Relaxed surfaces of PdSe (P42/m)

Miller indices refer to the conventional cell with roughly a = 6.8 Å, c = 7.0 Å. A slab's termination, or an adsorbate's site, needn't be the most stable one. Unless it was free, the lattice is the bulk crystal's, which may come from another functional.

A (110) slab with Se6 beyond the crystal's formula (42 Pd and 48 Se atoms), relaxed in r2SCAN:
90
Lattice="9.6017 0 0 0 13.9196 0 0 0 28.6826" pbc="T T F"
Se 2.663 5.318 7.798
Se 2.663 8.601 7.798
Se 1.559 1.834 8.039
Se 1.559 12.084 8.038
Pd 0.998 6.959 8.329
Pd 4.319 6.959 8.69
Pd 3.119 -0.001 8.802
Pd 7.113 -0.001 9.218
Se 5.106 1.401 9.421
Se 5.106 12.518 9.421
Se 9.092 1.607 9.513
Pd 6.991 6.959 9.479
Se 9.092 12.312 9.512
Pd 2.304 3.586 9.558
Se 5.483 5.05 9.581
Se 8.955 5.439 9.62
Se 8.955 8.48 9.62
Se 5.483 8.869 9.581
Pd 2.304 10.333 9.558
Pd 0.866 0 10.769
Pd 8.353 3.472 10.963
Pd 0.807 6.959 10.987
Pd 8.353 10.447 10.963
Se 2.335 1.921 11.419
Se 2.335 11.998 11.419
Se 2.414 5.11 11.461
Se 2.413 8.809 11.461
Pd 4.764 1.611 11.865
Pd 4.86 5.24 11.919
Pd 4.86 8.679 11.919
Pd 4.764 12.308 11.865
Se 7.195 1.821 12.425
Se 7.196 12.098 12.424
Se 7.234 5.023 12.532
Se 7.234 8.896 12.532
Pd 1.34 3.496 13.008
Pd 1.34 10.424 13.008
Pd 8.624 0 13.238
Pd 8.612 6.96 13.256
Pd 2.4 0 14.341
Se 4.258 1.598 14.303
Pd 7.201 3.401 14.342
Se 4.259 5.378 14.308
Pd 2.4 6.96 14.341
Se 4.259 8.542 14.308
Pd 7.201 10.519 14.341
Se 4.258 12.322 14.302
Se 0.543 1.597 14.38
Se 0.542 5.378 14.375
Se 0.542 8.542 14.375
Se 0.543 12.322 14.38
Pd 5.779 0 15.445
Pd 5.79 6.96 15.427
Pd 3.461 3.496 15.675
Pd 3.461 10.424 15.675
Se 7.169 5.023 16.151
Se 7.169 8.897 16.15
Se 7.207 1.821 16.258
Se 7.207 12.098 16.258
Pd 0.037 1.612 16.818
Pd 9.543 5.24 16.763
Pd 9.542 8.68 16.763
Pd 0.037 12.309 16.817
Se 2.387 5.11 17.221
Se 2.387 8.81 17.221
Se 2.465 1.922 17.264
Se 2.466 11.998 17.263
Pd 6.05 3.473 17.72
Pd 3.994 6.96 17.695
Pd 6.05 10.448 17.719
Pd 3.935 0 17.914
Pd 2.497 3.587 19.124
Se 8.92 5.051 19.101
Se 5.447 5.44 19.063
Se 5.447 8.481 19.063
Se 8.919 8.87 19.101
Pd 2.497 10.334 19.124
Se 5.31 1.608 19.17
Pd 7.412 6.96 19.204
Se 5.311 12.313 19.17
Se 9.296 1.402 19.262
Se 9.296 12.519 19.262
Pd 7.289 0.001 19.464
Pd 1.682 0.001 19.88
Pd 0.481 6.96 19.993
Pd 3.803 6.96 20.353
Se 3.242 1.835 20.644
Se 3.242 12.085 20.644
Se 2.138 5.319 20.885
Se 2.138 8.602 20.884

A (110) slab with Se4 beyond the crystal's formula (16 Pd and 20 Se atoms), relaxed in r2SCAN:
36
Lattice="6.9598 0 0 0 9.6017 0 0 0 23.8933" pbc="T T F"
Se 1.174 0.473 7.199
Se 5.786 0.473 7.199
Pd 0 2.646 7.2
Se 1.689 4.379 7.177
Se 5.27 4.379 7.177
Pd 0 5.74 8.4
Pd 3.48 3.562 8.637
Se 1.874 7.206 9.013
Se 5.085 7.206 9.013
Pd 1.529 9.588 9.583
Pd 5.43 9.588 9.583
Se 1.854 2.398 10.105
Se 5.106 2.398 10.105
Pd 3.48 6.144 10.541
Pd 0 3.847 10.785
Pd 3.48 2.4 11.947
Se 1.612 5.351 11.905
Se 5.348 5.351 11.905
Pd 0 7.201 11.947
Se 1.612 9.051 11.988
Se 5.348 9.051 11.988
Pd 0 0.954 13.108
Pd 3.48 8.258 13.352
Se 1.854 2.402 13.789
Se 5.106 2.402 13.789
Pd 1.529 4.814 14.31
Pd 5.43 4.814 14.31
Se 1.874 7.197 14.88
Se 5.085 7.197 14.88
Pd 3.48 1.239 15.256
Pd 0 8.663 15.493
Se 1.689 0.422 16.716
Se 5.27 0.422 16.716
Pd 0 2.155 16.693
Se 1.174 4.328 16.694
Se 5.786 4.328 16.694

A (110) slab with Se2 beyond the crystal's formula (18 Pd and 20 Se atoms), relaxed in r2SCAN:
38
Lattice="6.9598 0 0 0 9.6017 0 0 0 23.8933" pbc="T T F"
Se 1.75 4.41 6.96
Se 5.21 4.41 6.96
Se 1.176 0.528 7.182
Se 5.784 0.528 7.182
Pd 0 2.678 7.164
Pd 3.48 6.177 7.641
Pd 0 5.709 8.231
Pd 3.48 3.434 8.473
Se 1.811 7.168 9.062
Se 5.148 7.168 9.062
Pd 1.573 0.019 9.532
Pd 5.387 0.019 9.532
Se 1.882 2.408 10.074
Se 5.078 2.408 10.074
Pd 3.48 6.17 10.644
Pd 0 3.81 10.802
Pd 3.48 2.4 11.947
Se 1.59 5.336 11.949
Se 5.37 5.336 11.949
Pd 0 7.201 11.947
Se 1.59 9.066 11.944
Se 5.37 9.066 11.944
Pd 0 0.991 13.091
Pd 3.48 8.233 13.249
Se 1.882 2.393 13.819
Se 5.078 2.393 13.819
Pd 1.573 4.781 14.361
Pd 5.387 4.781 14.361
Se 1.811 7.234 14.831
Se 5.148 7.234 14.831
Pd 3.48 1.366 15.42
Pd 0 8.694 15.662
Pd 3.48 8.226 16.252
Pd 0 2.123 16.729
Se 1.176 4.273 16.711
Se 5.784 4.273 16.711
Se 1.75 0.391 16.934
Se 5.21 0.391 16.934

A (110) slab with Se6 beyond the crystal's formula (34 Pd and 40 Se atoms), relaxed in r2SCAN:
74
Lattice="9.6017 0 0 0 13.9196 0 0 0 23.8933" pbc="T T F"
Se 4.442 8.702 6.997
Se 4.442 12.177 6.997
Se 4.34 1.716 7.116
Se 4.34 5.244 7.116
Se 0.512 1.099 7.189
Se 0.512 5.86 7.189
Pd 2.671 6.975 7.208
Se 0.496 8.211 7.218
Se 0.496 12.669 7.218
Pd 2.671 13.905 7.208
Pd 6.127 10.44 7.804
Pd 5.717 0.086 8.309
Pd 5.717 6.874 8.309
Pd 3.423 10.44 8.479
Pd 3.535 3.48 8.611
Se 7.209 1.931 8.923
Se 7.209 5.029 8.923
Se 7.183 8.709 9.108
Se 7.183 12.17 9.108
Pd 9.585 1.522 9.547
Pd 9.585 5.437 9.547
Pd 0.012 8.54 9.59
Pd 0.012 12.339 9.59
Se 2.392 1.857 10.103
Se 2.392 5.102 10.103
Se 2.408 8.837 10.08
Se 2.408 12.043 10.08
Pd 6.149 3.48 10.512
Pd 6.187 10.44 10.643
Pd 3.836 6.967 10.784
Pd 3.836 13.913 10.784
Pd 7.201 0 11.947
Se 5.349 1.609 11.884
Se 9.051 1.598 11.944
Se 5.349 5.351 11.884
Se 9.051 5.362 11.944
Pd 7.201 6.96 11.947
Se 5.351 8.558 11.949
Pd 2.42 10.44 11.94
Se 5.351 12.322 11.949
Pd 2.381 3.48 11.953
Se 9.054 8.568 12.009
Se 9.054 12.311 12.009
Pd 0.965 0.007 13.109
Pd 0.965 6.953 13.109
Pd 8.215 3.48 13.25
Pd 8.254 10.44 13.382
Se 2.393 1.877 13.814
Se 2.393 5.083 13.814
Se 2.409 8.817 13.79
Se 2.409 12.062 13.79
Pd 4.789 1.581 14.304
Pd 4.789 5.379 14.304
Pd 4.817 8.482 14.347
Pd 4.817 12.397 14.347
Se 7.22 1.749 14.785
Se 7.22 5.21 14.785
Se 7.194 8.89 14.97
Se 7.194 11.989 14.97
Pd 1.266 10.44 15.282
Pd 1.378 3.48 15.415
Pd 8.686 7.046 15.585
Pd 8.686 13.833 15.585
Pd 8.276 3.48 16.09
Pd 2.13 0.015 16.685
Se 4.305 1.251 16.675
Se 4.305 5.709 16.675
Pd 2.13 6.945 16.685
Se 4.288 8.059 16.705
Se 4.288 12.82 16.705
Se 0.461 8.676 16.777
Se 0.461 12.204 16.777
Se 0.359 1.742 16.896
Se 0.359 5.218 16.896

A (110) slab with Se2 beyond the crystal's formula (22 Pd and 24 Se atoms), relaxed in r2SCAN:
46
Lattice="6.9598 0 0 0 9.6017 0 0 0 28.6826" pbc="T T F"
Se 1.665 2.693 7.695
Se 5.294 2.693 7.694
Pd 0 1.044 8.289
Pd 0 4.318 8.572
Pd 3.48 2.506 9.409
Pd 6.959 7.015 9.411
Se 1.545 8.963 9.548
Se 5.413 8.962 9.548
Se 1.841 5.452 9.597
Se 5.117 5.451 9.597
Pd 6.959 0.785 10.912
Pd 3.479 8.288 10.966
Se 1.893 2.382 11.334
Se 5.066 2.382 11.334
Pd 1.687 4.812 11.928
Pd 5.272 4.812 11.928
Se 1.872 7.215 12.509
Se 5.086 7.215 12.509
Pd 3.479 1.346 12.905
Pd 0 8.642 13.243
Se 1.609 0.573 14.337
Se 5.351 0.573 14.337
Pd 0 2.4 14.341
Se 1.609 4.227 14.345
Se 5.351 4.228 14.345
Pd 3.48 7.201 14.341
Pd 0 5.761 15.44
Pd 3.48 3.455 15.777
Se 1.873 7.187 16.174
Se 5.087 7.187 16.173
Pd 1.688 9.591 16.754
Pd 5.273 9.59 16.755
Se 1.894 2.419 17.348
Se 5.067 2.419 17.348
Pd 3.481 6.115 17.716
Pd 0.001 4.016 17.771
Se 1.547 5.44 19.135
Se 5.415 5.44 19.134
Se 1.843 8.952 19.086
Se 5.118 8.95 19.086
Pd 3.48 2.295 19.274
Pd 0.001 7.388 19.271
Pd 0 0.483 20.11
Pd 0 3.757 20.393
Se 1.666 2.108 20.988
Se 5.294 2.108 20.988

A (110) slab with Se2 beyond the crystal's formula (38 Pd and 40 Se atoms), relaxed in r2SCAN:
78
Lattice="9.6017 0 0 0 13.9196 0 0 0 26.0728" pbc="T T F"
Se 4.352 5.22 7.999
Se 4.352 8.699 7.999
Se 4.33 1.722 8.084
Se 4.33 12.198 8.084
Pd 2.495 0 8.231
Se 0.629 1.571 8.243
Pd 2.614 6.96 8.225
Se 0.629 12.348 8.243
Se 0.466 5.782 8.266
Se 0.466 8.138 8.266
Pd 6.11 3.505 8.691
Pd 6.11 10.415 8.691
Pd 8.493 0 8.787
Pd 5.63 0 9.332
Pd 5.665 6.96 9.267
Pd 3.415 3.499 9.563
Pd 3.415 10.42 9.563
Se 7.186 1.843 10.054
Se 7.12 5.159 10.122
Se 7.12 8.761 10.122
Se 7.186 12.077 10.054
Pd 0.091 1.817 10.628
Pd 9.58 5.354 10.617
Pd 9.58 8.566 10.617
Pd 0.091 12.103 10.628
Se 2.452 1.922 11.189
Se 2.385 5.104 11.151
Se 2.385 8.816 11.151
Se 2.452 11.998 11.189
Pd 6.132 3.487 11.693
Pd 6.132 10.433 11.693
Pd 3.818 0 11.924
Pd 3.8 6.96 11.891
Pd 7.201 0 13.036
Se 9.057 1.601 13.019
Pd 2.4 3.522 13.036
Se 5.341 5.365 13.03
Se 9.061 5.365 13.043
Pd 7.201 6.96 13.036
Se 5.341 8.554 13.03
Se 9.061 8.554 13.043
Pd 2.4 10.398 13.036
Se 9.057 12.318 13.019
Se 5.345 1.601 13.054
Se 5.345 12.318 13.054
Pd 0.983 0 14.149
Pd 1.001 6.96 14.181
Pd 8.27 3.487 14.38
Pd 8.27 10.433 14.38
Se 2.349 1.922 14.884
Se 2.416 5.104 14.922
Se 2.416 8.816 14.922
Se 2.349 11.998 14.884
Pd 4.71 1.817 15.445
Pd 4.71 12.103 15.445
Pd 4.823 5.354 15.455
Pd 4.823 8.566 15.455
Se 7.217 1.843 16.019
Se 7.282 5.159 15.95
Se 7.282 8.761 15.95
Se 7.217 12.077 16.019
Pd 1.385 3.499 16.509
Pd 1.385 10.42 16.509
Pd 8.773 0 16.74
Pd 8.737 6.96 16.806
Pd 5.91 0 17.286
Pd 8.292 3.505 17.382
Pd 8.292 10.415 17.382
Pd 2.305 0 17.841
Se 4.172 1.571 17.83
Se 4.335 5.782 17.806
Pd 2.187 6.96 17.848
Se 4.335 8.138 17.806
Se 4.172 12.348 17.83
Se 0.47 1.722 17.988
Se 0.47 12.198 17.988
Se 0.449 5.22 18.074
Se 0.449 8.699 18.074

A (110) slab with Se10 beyond the crystal's formula (38 Pd and 48 Se atoms), relaxed in r2SCAN:
86
Lattice="9.6017 0 0 0 13.9196 0 0 0 27.5857" pbc="T T F"
Se 6.43 5.078 7.539
Se 6.43 8.842 7.539
Se 8.303 1.553 7.72
Se 8.303 12.367 7.72
Pd 7.963 6.96 8.281
Pd 2.374 6.96 8.689
Pd 2.317 0 8.823
Se 0.356 5.567 8.899
Se 0.356 8.352 8.899
Se 4.224 1.562 8.965
Se 0.626 1.777 9.009
Se 4.326 5.314 8.97
Se 4.326 8.605 8.97
Se 0.626 12.143 9.009
Se 4.224 12.358 8.965
Pd 7.181 3.336 9.101
Pd 7.181 10.584 9.101
Pd 5.67 0 10.183
Pd 5.678 6.96 10.216
Pd 3.538 3.419 10.391
Pd 3.538 10.501 10.391
Se 7.134 5.041 10.902
Se 7.134 8.878 10.902
Se 7.192 1.808 10.975
Se 7.192 12.112 10.975
Pd 9.574 5.344 11.333
Pd 9.574 8.575 11.333
Pd 0.026 1.691 11.394
Pd 0.026 12.228 11.394
Se 2.399 5.11 11.874
Se 2.399 8.809 11.874
Se 2.412 1.9 11.955
Se 2.412 12.02 11.955
Pd 6.111 3.461 12.472
Pd 6.111 10.459 12.472
Pd 3.807 0 12.676
Pd 3.797 6.96 12.688
Pd 7.201 0 13.793
Se 5.327 1.573 13.807
Se 9.076 1.573 13.778
Pd 2.4 3.522 13.793
Se 5.332 5.369 13.821
Se 9.07 5.369 13.765
Pd 7.201 6.96 13.793
Se 5.332 8.551 13.821
Se 9.07 8.551 13.765
Pd 2.4 10.397 13.793
Se 5.327 12.347 13.807
Se 9.076 12.347 13.778
Pd 0.994 0 14.91
Pd 1.004 6.96 14.897
Pd 8.292 3.461 15.113
Pd 8.292 10.459 15.113
Se 2.389 1.9 15.63
Se 2.389 12.02 15.63
Se 2.402 5.11 15.712
Se 2.402 8.809 15.712
Pd 4.775 1.691 16.192
Pd 4.775 12.228 16.192
Pd 4.828 5.344 16.253
Pd 4.828 8.575 16.253
Se 7.211 1.808 16.61
Se 7.211 12.112 16.61
Se 7.269 5.041 16.684
Se 7.269 8.878 16.684
Pd 1.263 3.419 17.195
Pd 1.263 10.501 17.195
Pd 8.732 0 17.403
Pd 8.724 6.96 17.37
Pd 7.222 3.336 18.484
Pd 7.222 10.584 18.484
Se 0.577 1.562 18.621
Se 4.175 1.777 18.576
Se 0.475 5.314 18.616
Se 0.475 8.605 18.616
Se 4.175 12.143 18.576
Se 0.577 12.358 18.621
Se 4.444 5.567 18.687
Se 4.444 8.352 18.687
Pd 2.484 0 18.763
Pd 2.426 6.96 18.896
Pd 6.44 6.96 19.304
Se 6.1 1.553 19.866
Se 6.1 12.367 19.866
Se 7.973 5.078 20.047
Se 7.973 8.842 20.047

A (110) slab (20 Pd and 20 Se atoms), relaxed in r2SCAN:
40
Lattice="6.9598 0 0 0 9.6017 0 0 0 26.0728" pbc="T T F"
Se 1.716 4.286 8.033
Se 5.244 4.286 8.033
Se 1.574 0.589 8.238
Se 5.386 0.589 8.238
Pd 0 2.452 8.224
Pd 3.48 6.059 8.632
Pd 0 8.477 8.84
Pd 0 5.587 9.284
Pd 3.48 3.414 9.567
Se 1.84 7.135 10.027
Se 5.12 7.135 10.027
Pd 1.887 0.058 10.619
Pd 5.073 0.058 10.619
Se 1.893 2.439 11.177
Se 5.066 2.439 11.177
Pd 3.48 6.115 11.669
Pd 0 3.817 11.929
Pd 3.48 2.4 13.036
Pd 0 7.201 13.036
Se 1.612 9.049 13.018
Se 5.348 9.049 13.018
Se 1.612 5.353 13.054
Se 5.348 5.353 13.054
Pd 0 0.984 14.144
Pd 3.48 8.288 14.404
Se 1.893 2.362 14.896
Se 5.066 2.362 14.896
Pd 1.887 4.743 15.453
Pd 5.073 4.743 15.453
Se 1.84 7.268 16.046
Se 5.12 7.268 16.046
Pd 3.48 1.387 16.506
Pd 0 8.816 16.789
Pd 0 5.926 17.233
Pd 3.48 8.344 17.441
Pd 0 2.349 17.849
Se 1.574 4.212 17.834
Se 5.386 4.212 17.834
Se 1.716 0.515 18.04
Se 5.244 0.515 18.04

A (210) slab with O added as an adsorbate (1 O, 48 Pd and 48 Se atoms), relaxed in RPBE with the first 59 atoms held:
97
Lattice="14.1284 0 0 0 15.4615 0 0 0 23.5569" pbc="T T F"
Se 4.615 7.353 5.918
Se 9.513 7.353 5.918
Se 2.229 7.31 5.991
Se 11.899 7.31 5.991
Se 1.746 14.122 6.205
Se 12.382 14.122 6.205
Se 5.187 14.238 6.369
Se 8.941 14.238 6.369
Pd 3.499 5.517 7.223
Pd 10.63 5.517 7.223
Pd 0 12.57 7.247
Pd 3.421 0.147 7.463
Pd 10.707 0.147 7.463
Pd 1.954 9.176 7.55
Pd 4.896 9.202 7.488
Pd 9.232 9.202 7.488
Pd 12.174 9.176 7.55
Pd 3.519 12.738 7.469
Pd 10.609 12.738 7.469
Pd 0 15.288 7.699
Pd 7.064 14.993 7.884
Pd 7.064 2.473 8.304
Se 5.385 4.349 8.347
Se 8.744 4.349 8.347
Pd 0 2.586 8.461
Se 1.685 4.426 8.488
Se 12.444 4.426 8.488
Se 5.143 11.344 8.693
Se 8.986 11.344 8.693
Se 1.824 11.351 8.705
Se 12.304 11.351 8.705
Pd 7.064 6.11 8.88
Se 5.197 0.844 9.011
Se 8.931 0.844 9.011
Pd 0 6.178 9.041
Se 1.794 0.922 9.15
Se 12.334 0.922 9.15
Se 5.47 7.896 9.501
Se 8.658 7.896 9.501
Se 1.597 7.943 9.68
Se 12.531 7.943 9.68
Pd 7.064 12.546 9.796
Pd 0 12.488 10.089
Pd 3.504 14.851 10.401
Pd 10.625 14.851 10.401
Pd 5.009 3.062 10.471
Pd 9.119 3.062 10.471
Pd 3.532 10.823 10.528
Pd 10.596 10.823 10.528
Pd 2.055 3.122 10.586
Pd 12.073 3.122 10.586
Pd 3.56 6.795 10.655
Pd 10.568 6.795 10.655
Pd 7.064 9.158 10.968
Pd 0 9.1 11.261
Se 5.467 13.703 11.377
Se 8.661 13.703 11.377
Se 1.594 13.75 11.556
Se 12.534 13.75 11.556
Se 8.798 5.315 11.832
Se 5.247 5.244 11.914
Pd 7.064 0.005 12.012
Se 1.817 5.314 12.012
Se 12.139 5.282 12.134
Pd 0 0.074 12.171
Se 5.239 10.313 12.332
Se 8.892 10.229 12.361
Se 1.921 10.307 12.364
Se 12.207 10.281 12.359
Se 5.376 1.754 12.565
Se 8.754 1.753 12.564
Pd 7.065 3.583 12.598
Se 1.673 1.843 12.713
Se 12.441 1.824 12.705
Pd 14.103 3.708 12.766
Pd 14.055 6.671 13.172
Pd 7.043 6.331 13.365
Pd 10.625 8.763 13.516
Pd 9.027 12.433 13.494
Pd 5.11 12.476 13.51
Pd 3.59 6.023 13.563
Pd 3.548 8.9 13.569
Pd 2.171 12.448 13.57
Pd 11.959 12.429 13.569
Pd 10.261 5.764 13.687
Pd 3.563 0.673 13.838
Pd 10.558 0.651 13.828
Pd 6.981 9.063 13.816
Se 1.85 7.419 14.648
Se 5.287 7.481 14.85
Se 8.746 7.568 14.834
Se 12.43 7.644 14.772
Se 9.282 14.307 15.04
Se 2.45 14.295 15.14
Se 4.837 14.344 15.069
Se 11.669 14.275 15.131
O 11.557 6.199 15.277

A (210) slab with O added as an adsorbate (1 O, 48 Pd and 48 Se atoms), relaxed in RPBE with the first 59 atoms held:
97
Lattice="14.1284 0 0 0 15.4615 0 0 0 23.5569" pbc="T T F"
Se 4.615 7.353 5.918
Se 9.513 7.353 5.918
Se 2.229 7.31 5.991
Se 11.899 7.31 5.991
Se 1.746 14.122 6.205
Se 12.382 14.122 6.205
Se 5.187 14.238 6.369
Se 8.941 14.238 6.369
Pd 3.499 5.517 7.223
Pd 10.63 5.517 7.223
Pd 0 12.57 7.247
Pd 3.421 0.147 7.463
Pd 10.707 0.147 7.463
Pd 1.954 9.176 7.55
Pd 4.896 9.202 7.488
Pd 9.232 9.202 7.488
Pd 12.174 9.176 7.55
Pd 3.519 12.738 7.469
Pd 10.609 12.738 7.469
Pd 0 15.288 7.699
Pd 7.064 14.993 7.884
Pd 7.064 2.473 8.304
Se 5.385 4.349 8.347
Se 8.744 4.349 8.347
Pd 0 2.586 8.461
Se 1.685 4.426 8.488
Se 12.444 4.426 8.488
Se 5.143 11.344 8.693
Se 8.986 11.344 8.693
Se 1.824 11.351 8.705
Se 12.304 11.351 8.705
Pd 7.064 6.11 8.88
Se 5.197 0.844 9.011
Se 8.931 0.844 9.011
Pd 0 6.178 9.041
Se 1.794 0.922 9.15
Se 12.334 0.922 9.15
Se 5.47 7.896 9.501
Se 8.658 7.896 9.501
Se 1.597 7.943 9.68
Se 12.531 7.943 9.68
Pd 7.064 12.546 9.796
Pd 0 12.488 10.089
Pd 3.504 14.851 10.401
Pd 10.625 14.851 10.401
Pd 5.009 3.062 10.471
Pd 9.119 3.062 10.471
Pd 3.532 10.823 10.528
Pd 10.596 10.823 10.528
Pd 2.055 3.122 10.586
Pd 12.073 3.122 10.586
Pd 3.56 6.795 10.655
Pd 10.568 6.795 10.655
Pd 7.064 9.158 10.968
Pd 0 9.1 11.261
Se 5.467 13.703 11.377
Se 8.661 13.703 11.377
Se 1.594 13.75 11.556
Se 12.534 13.75 11.556
Pd 7.06 0.003 12.008
Se 8.948 5.174 11.954
Se 1.877 5.349 12.049
Se 5.331 5.374 11.973
Se 12.293 5.443 12.063
Pd -0.001 0.079 12.171
Se 5.228 10.287 12.32
Se 12.222 10.288 12.329
Se 1.935 10.286 12.373
Se 8.892 10.322 12.43
Se 5.353 1.738 12.538
Se 8.73 1.769 12.575
Pd 6.997 3.584 12.592
Se 1.673 1.844 12.717
Se 12.443 1.837 12.701
Pd 14.111 3.727 12.721
Pd 0.028 6.693 13.22
Pd 7.109 6.306 13.357
Pd 11.929 12.421 13.549
Pd 5.127 12.454 13.505
Pd 8.981 12.51 13.54
Pd 10.561 5.93 13.65
Pd 3.641 6.052 13.621
Pd 3.563 8.912 13.628
Pd 2.178 12.432 13.564
Pd 10.658 9.032 13.746
Pd 3.564 0.657 13.833
Pd 10.553 0.675 13.827
Pd 7.064 9.116 13.833
Se 1.9 7.419 14.743
O 8.792 6.512 14.832
Se 12.266 7.386 14.759
Se 5.349 7.514 14.872
Se 2.462 14.279 15.135
Se 4.848 14.326 15.058
Se 11.653 14.275 15.116
Se 9.267 14.381 15.085
Se 8.87 8.275 15.257

A (210) slab with CO added as an adsorbate (1 C, 1 O, 48 Pd and 48 Se atoms), relaxed in RPBE with the first 59 atoms held:
98
Lattice="14.1284 0 0 0 15.4615 0 0 0 23.5569" pbc="T T F"
Se 4.615 7.353 5.918
Se 9.513 7.353 5.918
Se 2.229 7.31 5.991
Se 11.899 7.31 5.991
Se 1.746 14.122 6.205
Se 12.382 14.122 6.205
Se 5.187 14.238 6.369
Se 8.941 14.238 6.369
Pd 3.499 5.517 7.223
Pd 10.63 5.517 7.223
Pd 0 12.57 7.247
Pd 3.421 0.147 7.463
Pd 10.707 0.147 7.463
Pd 1.954 9.176 7.55
Pd 4.896 9.202 7.488
Pd 9.232 9.202 7.488
Pd 12.174 9.176 7.55
Pd 3.519 12.738 7.469
Pd 10.609 12.738 7.469
Pd 0 15.288 7.699
Pd 7.064 14.993 7.884
Pd 7.064 2.473 8.304
Se 5.385 4.349 8.347
Se 8.744 4.349 8.347
Pd 0 2.586 8.461
Se 1.685 4.426 8.488
Se 12.444 4.426 8.488
Se 5.143 11.344 8.693
Se 8.986 11.344 8.693
Se 1.824 11.351 8.705
Se 12.304 11.351 8.705
Pd 7.064 6.11 8.88
Se 5.197 0.844 9.011
Se 8.931 0.844 9.011
Pd 0 6.178 9.041
Se 1.794 0.922 9.15
Se 12.334 0.922 9.15
Se 5.47 7.896 9.501
Se 8.658 7.896 9.501
Se 1.597 7.943 9.68
Se 12.531 7.943 9.68
Pd 7.064 12.546 9.796
Pd 0 12.488 10.089
Pd 3.504 14.851 10.401
Pd 10.625 14.851 10.401
Pd 5.009 3.062 10.471
Pd 9.119 3.062 10.471
Pd 3.532 10.823 10.528
Pd 10.596 10.823 10.528
Pd 2.055 3.122 10.586
Pd 12.073 3.122 10.586
Pd 3.56 6.795 10.655
Pd 10.568 6.795 10.655
Pd 7.064 9.158 10.968
Pd 0 9.1 11.261
Se 5.467 13.703 11.377
Se 8.661 13.703 11.377
Se 1.594 13.75 11.556
Se 12.534 13.75 11.556
Se 5.267 5.256 11.908
Se 8.851 5.252 11.887
Pd 7.064 0.005 12.01
Se 1.87 5.349 12.04
Se 12.25 5.331 12.04
Pd 0 0.083 12.155
Se 5.236 10.293 12.346
Se 8.897 10.28 12.345
Se 12.211 10.273 12.348
Se 1.923 10.296 12.364
Se 5.375 1.754 12.57
Se 8.743 1.761 12.562
Pd 7.056 3.6 12.599
Se 1.683 1.83 12.704
Se 12.472 1.857 12.697
Pd 0.019 3.724 12.744
Pd 14.122 6.638 13.171
Pd 7.067 6.345 13.36
Pd 5.088 12.466 13.5
Pd 9.102 12.464 13.475
Pd 3.643 6.032 13.595
Pd 10.465 5.985 13.595
Pd 3.547 8.9 13.588
Pd 10.58 8.857 13.558
Pd 2.15 12.438 13.572
Pd 12.249 12.423 13.721
Pd 3.561 0.661 13.83
Pd 10.594 0.682 13.777
Pd 7.052 9.064 13.811
Se 1.873 7.401 14.685
Se 12.23 7.357 14.687
Se 8.813 7.519 14.836
Se 5.317 7.514 14.853
Se 9.415 14.314 15.048
Se 2.439 14.29 15.139
Se 4.826 14.328 15.063
Se 11.794 14.477 15.159
C 12.58 11.438 15.353
O 12.848 10.923 16.344

A (210) slab with CO added as an adsorbate (1 C, 1 O, 48 Pd and 48 Se atoms), relaxed in RPBE with the first 59 atoms held:
98
Lattice="14.1284 0 0 0 15.4615 0 0 0 23.5569" pbc="T T F"
Se 4.615 7.353 5.918
Se 9.513 7.353 5.918
Se 2.229 7.31 5.991
Se 11.899 7.31 5.991
Se 1.746 14.122 6.205
Se 12.382 14.122 6.205
Se 5.187 14.238 6.369
Se 8.941 14.238 6.369
Pd 3.499 5.517 7.223
Pd 10.63 5.517 7.223
Pd 0 12.57 7.247
Pd 3.421 0.147 7.463
Pd 10.707 0.147 7.463
Pd 1.954 9.176 7.55
Pd 4.896 9.202 7.488
Pd 9.232 9.202 7.488
Pd 12.174 9.176 7.55
Pd 3.519 12.738 7.469
Pd 10.609 12.738 7.469
Pd 0 15.288 7.699
Pd 7.064 14.993 7.884
Pd 7.064 2.473 8.304
Se 5.385 4.349 8.347
Se 8.744 4.349 8.347
Pd 0 2.586 8.461
Se 1.685 4.426 8.488
Se 12.444 4.426 8.488
Se 5.143 11.344 8.693
Se 8.986 11.344 8.693
Se 1.824 11.351 8.705
Se 12.304 11.351 8.705
Pd 7.064 6.11 8.88
Se 5.197 0.844 9.011
Se 8.931 0.844 9.011
Pd 0 6.178 9.041
Se 1.794 0.922 9.15
Se 12.334 0.922 9.15
Se 5.47 7.896 9.501
Se 8.658 7.896 9.501
Se 1.597 7.943 9.68
Se 12.531 7.943 9.68
Pd 7.064 12.546 9.796
Pd 0 12.488 10.089
Pd 3.504 14.851 10.401
Pd 10.625 14.851 10.401
Pd 5.009 3.062 10.471
Pd 9.119 3.062 10.471
Pd 3.532 10.823 10.528
Pd 10.596 10.823 10.528
Pd 2.055 3.122 10.586
Pd 12.073 3.122 10.586
Pd 3.56 6.795 10.655
Pd 10.568 6.795 10.655
Pd 7.064 9.158 10.968
Pd 0 9.1 11.261
Se 5.467 13.703 11.377
Se 8.661 13.703 11.377
Se 1.594 13.75 11.556
Se 12.534 13.75 11.556
Pd 7.064 0.022 12.002
Se 1.856 5.332 12.031
Se 5.256 5.331 11.967
Se 8.872 5.33 11.967
Se 12.273 5.332 12.031
Pd 0 0.075 12.176
Se 5.2 10.26 12.261
Se 8.928 10.26 12.261
Se 1.917 10.298 12.353
Se 12.211 10.298 12.354
Se 5.401 1.788 12.563
Se 8.728 1.788 12.563
Pd 7.064 3.667 12.578
Se 1.693 1.826 12.714
Se 12.436 1.826 12.714
Pd 0 3.706 12.717
Pd 0 6.663 13.174
Pd 7.064 6.681 13.188
Pd 5.199 12.396 13.488
Pd 8.929 12.396 13.488
Pd 3.578 6.004 13.649
Pd 10.551 6.004 13.648
Pd 3.54 8.893 13.556
Pd 10.588 8.893 13.556
Pd 2.207 12.43 13.554
Pd 11.921 12.43 13.554
Pd 3.607 0.641 13.8
Pd 10.521 0.641 13.8
Pd 7.065 9.582 14.239
Se 1.853 7.433 14.702
Se 12.275 7.433 14.702
Se 5.279 7.5 14.771
Se 8.849 7.499 14.771
Se 4.918 14.313 15.021
Se 9.21 14.313 15.021
Se 2.536 14.265 15.12
Se 11.592 14.265 15.12
C 7.063 10.648 15.836
O 7.062 11.084 16.905
